Relaxed structures: Cmcm CaPtO3(011) on P63/mmc MoTe2(0001)

2 cells of CaPtO3(011) on 7 of MoTe2(0001), with [100] along [1-100]; the film is strained by +0.9% and −2.3% in the plane and +0.4% along its normal. The learned potential PET-MAD placed the film on the substrate, for up to three pairs of terminations. DFT then relaxed up to 6 Å on each side of the interface, with the rest of the substrate held and the rest of the film rigid, and the same atoms of each slab alone.

The interface (32 Ca, 28 Mo, 96 O, 32 Pt and 56 Te atoms), relaxed in r2SCAN+rVV10:
244
Lattice="0 6.1415 0 -12.4104 -3.0708 0 0 0 64" pbc="T T F"
Te -10.642 -2.047 7.085
Te -8.87 1.024 7.085
Te -5.324 1.024 7.085
Te -1.778 1.024 7.085
Te -7.097 4.094 7.085
Te -3.551 4.094 7.085
Te -0.005 4.094 7.085
Mo -8.872 -1.023 8.874
Mo -5.326 -1.023 8.874
Mo -10.644 2.048 8.874
Mo -7.099 2.048 8.874
Mo -3.553 2.048 8.874
Mo -0.007 2.048 8.874
Mo -1.78 5.119 8.874
Te -10.643 -2.047 10.668
Te -8.87 1.023 10.668
Te -5.325 1.024 10.668
Te -1.779 1.024 10.668
Te -7.098 4.094 10.668
Te -3.552 4.094 10.668
Te -0.006 4.094 10.668
Te -8.865 -1.024 14.146
Te -5.319 -1.024 14.146
Te -10.637 2.047 14.146
Te -7.092 2.047 14.146
Te -3.546 2.047 14.146
Te 0 2.047 14.146
Te -1.773 5.118 14.146
Mo -10.637 -2.047 15.941
Mo -8.865 1.024 15.941
Mo -5.319 1.024 15.941
Mo -1.773 1.024 15.941
Mo -7.092 4.094 15.941
Mo -3.546 4.094 15.941
Mo 0 4.094 15.941
Te -8.865 -1.024 17.736
Te -5.319 -1.024 17.736
Te -10.637 2.047 17.736
Te -7.092 2.047 17.736
Te -3.546 2.047 17.736
Te 0 2.047 17.736
Te -1.773 5.118 17.736
Te -10.637 -2.047 21.265
Te -8.865 1.024 21.265
Te -5.319 1.024 21.265
Te -1.773 1.024 21.265
Te -7.092 4.094 21.265
Te -3.546 4.094 21.265
Te 0 4.094 21.265
Mo -8.865 -1.024 23.061
Mo -5.319 -1.024 23.061
Mo -10.637 2.047 23.061
Mo -7.092 2.047 23.061
Mo -3.546 2.047 23.061
Mo 0 2.047 23.061
Mo -1.773 5.118 23.061
Te -10.637 -2.047 24.856
Te -8.865 1.024 24.856
Te -5.319 1.024 24.856
Te -1.773 1.024 24.856
Te -7.092 4.094 24.856
Te -3.546 4.094 24.856
Te 0 4.094 24.856
Te -10.649 2.008 28.271
Te -0.044 1.98 28.328
Te -8.828 -1.074 28.351
Te -5.264 -1.056 28.383
Te -7.047 2.002 28.357
Te -3.566 2.013 28.448
Te -1.816 5.087 28.4
Mo -10.667 -2.115 30.099
Mo -12.388 0.965 30.091
Mo -8.889 1.033 30.095
Mo -7.002 4.043 30.14
Mo -5.331 0.948 30.226
Mo -1.781 0.994 30.208
Mo -3.573 4.059 30.244
Te -8.847 -1.053 31.803
Te -12.358 -1.053 31.927
Te -10.678 2.007 31.899
Te -7.149 2.001 31.935
Te -1.694 5.049 31.931
Te -3.619 1.992 32.04
Te -5.279 -1.072 32.08
O -12.029 -2.678 34.242
O -9.531 -1.134 34.322
O -12.023 0.42 34.258
O -9.489 1.937 34.325
O -2.781 0.41 34.676
O -2.783 3.507 34.669
Pt -4.038 1.959 34.973
Pt -4.084 5.03 34.989
Ca -0.916 1.939 35.233
Ca -0.931 5.013 35.223
Ca -7.236 -1.127 35.299
Pt -10.35 0.405 35.298
O -5.412 0.435 35.31
Ca -7.24 1.945 35.312
Pt -10.355 3.471 35.292
O -5.412 3.478 35.314
O -8.541 0.4 36.243
O -8.546 3.486 36.242
O -11.197 -1.134 36.349
O -11.196 1.938 36.365
O -3.735 1.942 37.047
O -1.144 0.404 37.13
O -1.146 3.477 37.128
O -3.708 5.014 37.085
O -6.85 -1.133 37.682
O -6.852 1.938 37.69
Ca -5.023 0.406 38.142
Pt -1.995 1.941 38.132
Ca -5.023 3.478 38.141
Pt -1.987 5.011 38.144
Ca -11.267 -2.669 38.175
Ca -11.268 0.403 38.175
Pt -8.113 0.401 38.181
Pt -8.114 3.473 38.18
O -9.361 -1.133 38.653
O -9.358 1.937 38.656
O -2.828 0.407 39.191
O -0.254 1.939 39.169
O -2.829 3.474 39.191
O -0.239 5.009 39.173
O -5.139 -1.133 40.066
O -7.716 0.394 40.129
O -5.139 1.938 40.066
O -7.716 3.465 40.129
O -10.924 -2.662 40.628
O -10.924 0.409 40.628
Pt -12.165 -1.133 41.123
Ca -9.073 -1.141 41.13
Pt -5.96 0.401 41.123
Pt -12.165 1.938 41.123
Ca -9.073 1.93 41.13
Ca -2.847 1.945 41.117
Pt -5.96 3.472 41.123
Ca -2.847 5.016 41.117
O -0.997 0.394 41.617
O -0.997 3.465 41.617
O -4.203 0.411 42.117
O -4.203 3.482 42.117
O -6.782 -1.137 42.181
O -6.782 1.934 42.181
O -9.121 0.403 43.024
O -9.121 3.473 43.024
O -11.699 -1.141 43.087
O -11.699 1.929 43.087
O -2.497 1.944 43.586
O -2.497 5.015 43.586
Pt -9.943 -1.135 44.081
Ca -6.83 0.41 44.075
Pt -3.738 0.403 44.081
Ca -0.645 0.394 44.088
Pt -9.943 1.936 44.081
Ca -6.83 3.48 44.075
Pt -3.738 3.474 44.081
Ca -0.645 3.465 44.088
O -4.979 -1.141 44.575
O -4.979 1.93 44.575
O -8.186 -1.124 45.075
O -10.765 0.399 45.139
O -8.186 1.947 45.075
O -10.765 3.47 45.139
O -3.272 0.394 46.045
O -0.694 1.938 45.982
O -3.272 3.465 46.045
O -0.694 5.009 45.982
O -6.48 0.409 46.544
O -6.48 3.479 46.544
Ca -10.812 -1.126 47.033
Pt -7.721 -1.133 47.039
Ca -4.628 -1.141 47.046
Pt -1.515 0.401 47.039
Ca -10.812 1.945 47.033
Pt -7.721 1.938 47.039
Ca -4.628 1.93 47.046
Pt -1.515 3.472 47.039
O -8.962 0.394 47.533
O -8.962 3.465 47.533
O -12.168 -2.659 48.033
O -12.168 0.411 48.033
O -2.338 1.934 48.097
O -2.338 5.005 48.097
O -4.677 0.403 48.94
O -4.677 3.473 48.94
O -7.255 -1.141 49.003
O -7.255 1.929 49.003
O -10.463 -1.127 49.502
O -10.463 1.944 49.502
Pt -11.703 -2.668 49.997
Pt -5.498 -1.135 49.997
Pt -11.703 0.403 49.997
Ca -8.611 0.394 50.004
Ca -2.385 0.41 49.991
Pt -5.498 1.936 49.997
Ca -8.611 3.465 50.004
Ca -2.385 3.48 49.991
O -0.535 1.93 50.491
O -0.535 5.001 50.491
O -3.741 1.947 50.991
O -3.741 5.017 50.991
O -6.321 0.399 51.055
O -6.321 3.47 51.055
O -8.666 -1.138 51.926
O -8.666 1.932 51.926
O -11.242 -2.675 51.964
O -11.242 0.396 51.964
O -2.112 0.403 52.461
O -2.112 3.474 52.461
Ca -6.411 -1.137 52.914
Ca -6.411 1.934 52.914
Pt -3.348 1.939 52.938
Pt -3.348 5.01 52.938
Pt -9.508 0.397 52.983
Ca -0.213 1.935 52.991
Pt -9.508 3.468 52.983
Ca -0.213 5.005 52.991
O -4.611 0.402 53.42
O -4.611 3.473 53.42
O -10.345 -1.139 54.012
O -7.745 0.397 53.982
O -10.345 1.932 54.012
O -7.745 3.468 53.982
O -0.354 0.401 54.827
O -0.354 3.471 54.827
O -2.946 1.932 54.885
O -2.946 5.003 54.885
O -6.093 -1.131 55.701
O -6.093 1.94 55.701
Ca -4.239 0.399 55.792
Ca -4.239 3.47 55.792
Pt -1.183 1.935 55.912
Pt -1.183 5.006 55.912
Ca -10.644 0.402 56.008
Pt -7.46 0.405 55.981
Ca -10.644 3.473 56.008
Pt -7.46 3.476 55.981
O -8.659 -1.132 56.46
O -8.659 1.938 56.46
O -11.935 -1.133 56.905
O -2.05 0.399 56.864
O -11.935 1.937 56.905
O -2.05 3.47 56.864

The strained slab of Cmcm CaPtO3(011) alone (32 Ca, 96 O and 32 Pt atoms), relaxed in r2SCAN+rVV10:
160
Lattice="0 6.1415 0 -12.4104 -3.0708 0 0 0 35.84" pbc="T T F"
O -12.011 -2.696 6.588
O -9.495 -1.161 6.629
O -12.011 0.375 6.588
O -9.494 1.91 6.628
O -2.889 0.374 6.986
O -2.889 3.445 6.986
Ca -0.889 1.91 7.439
Ca -0.889 4.981 7.439
Pt -4.059 1.91 7.509
Pt -4.059 4.981 7.509
Pt -10.346 0.375 7.578
Pt -10.346 3.445 7.578
Ca -7.271 -1.161 7.674
Ca -7.271 1.91 7.674
O -5.415 0.374 7.816
O -5.415 3.445 7.815
O -8.555 0.374 8.59
O -8.555 3.445 8.59
O -11.177 -1.161 8.656
O -11.177 1.91 8.656
O -1.201 0.375 9.451
O -1.201 3.446 9.451
O -3.752 1.909 9.556
O -3.752 4.98 9.556
O -6.891 -1.164 10.056
O -6.891 1.907 10.056
Ca -11.286 -2.696 10.478
Ca -11.286 0.375 10.478
Pt -8.151 0.371 10.537
Ca -5.087 0.374 10.548
Pt -1.992 1.911 10.51
Pt -8.151 3.442 10.537
Ca -5.087 3.444 10.548
Pt -1.992 4.981 10.51
O -9.398 -1.164 11.008
O -9.397 1.907 11.008
O -0.244 1.911 11.517
O -0.244 4.982 11.517
O -2.809 0.376 11.582
O -2.809 3.446 11.582
O -5.169 -1.163 12.426
O -5.169 1.908 12.426
O -7.747 0.364 12.488
O -7.747 3.434 12.488
O -10.954 -2.692 12.988
O -10.954 0.378 12.988
Pt -12.195 -1.163 13.482
Ca -9.103 -1.171 13.49
Pt -5.99 0.371 13.483
Pt -12.195 1.908 13.482
Ca -9.103 1.9 13.49
Ca -2.877 1.915 13.476
Pt -5.99 3.441 13.483
Ca -2.877 4.986 13.476
O -1.027 0.364 13.977
O -1.027 3.435 13.977
O -6.813 -1.167 14.541
O -4.233 0.381 14.476
O -6.813 1.904 14.541
O -4.233 3.452 14.476
O -11.729 -1.172 15.446
O -9.152 0.372 15.384
O -11.729 1.899 15.446
O -9.152 3.443 15.384
O -2.527 1.914 15.946
O -2.527 4.985 15.946
Pt -9.973 -1.165 16.441
Ca -6.86 0.38 16.434
Pt -3.768 0.373 16.44
Ca -0.676 0.364 16.448
Pt -9.973 1.906 16.441
Pt -3.768 3.444 16.44
Ca -0.676 3.435 16.448
Ca -6.86 3.45 16.434
O -5.01 -1.171 16.935
O -5.01 1.899 16.935
O -8.216 -1.154 17.434
O -8.216 1.917 17.434
O -10.795 0.369 17.499
O -10.795 3.439 17.499
O -0.724 1.908 18.342
O -0.724 4.979 18.342
O -3.302 0.364 18.404
O -3.302 3.435 18.404
O -6.51 0.379 18.904
O -6.51 3.449 18.904
Ca -10.843 -1.156 19.392
Pt -7.751 -1.163 19.398
Pt -1.545 0.371 19.399
Ca -10.843 1.915 19.392
Pt -7.751 1.908 19.398
Ca -4.659 1.9 19.406
Pt -1.545 3.441 19.399
Ca -4.659 4.97 19.406
O -8.992 0.364 19.893
O -8.992 3.435 19.893
O -12.199 -2.69 20.392
O -12.199 0.381 20.392
O -2.368 1.904 20.457
O -2.368 4.975 20.457
O -4.707 0.372 21.3
O -4.707 3.443 21.3
O -7.285 -1.172 21.362
O -7.285 1.899 21.362
O -10.493 -1.157 21.862
O -10.493 1.914 21.862
Pt -11.734 -2.698 22.357
Pt -5.528 -1.165 22.357
Pt -11.734 0.373 22.357
Ca -8.642 0.364 22.364
Ca -2.415 0.379 22.351
Pt -5.528 1.906 22.357
Ca -8.642 3.435 22.364
Ca -2.415 3.45 22.351
O -0.565 1.899 22.851
O -0.565 4.97 22.851
O -6.351 0.369 23.415
O -3.771 1.916 23.35
O -6.351 3.439 23.415
O -3.771 4.987 23.35
O -11.273 -2.705 24.324
O -8.696 -1.169 24.286
O -11.273 0.366 24.324
O -8.696 1.902 24.286
O -2.142 0.373 24.821
O -2.142 3.444 24.821
Ca -6.441 -1.167 25.274
Pt -9.538 0.367 25.343
Ca -6.441 1.904 25.274
Pt -3.378 1.909 25.298
Pt -9.538 3.438 25.343
Pt -3.378 4.98 25.298
Ca -0.243 1.905 25.351
Ca -0.243 4.975 25.351
O -4.641 0.372 25.779
O -4.641 3.443 25.779
O -7.776 0.367 26.341
O -7.776 3.438 26.341
O -10.375 -1.169 26.372
O -10.375 1.902 26.372
O -0.384 0.37 27.186
O -2.976 1.901 27.244
O -0.384 3.441 27.186
O -2.976 4.972 27.244
O -6.123 -1.161 28.061
O -6.123 1.91 28.061
Ca -4.269 0.369 28.152
Ca -4.269 3.44 28.152
Pt -7.49 0.375 28.341
Pt -1.214 1.905 28.272
Pt -7.49 3.446 28.341
Pt -1.214 4.976 28.272
Ca -10.674 0.372 28.367
Ca -10.674 3.443 28.367
O -8.69 -1.163 28.819
O -8.69 1.908 28.819
O -2.08 0.369 29.224
O -2.08 3.439 29.224
O -11.965 -1.164 29.265
O -11.965 1.907 29.265
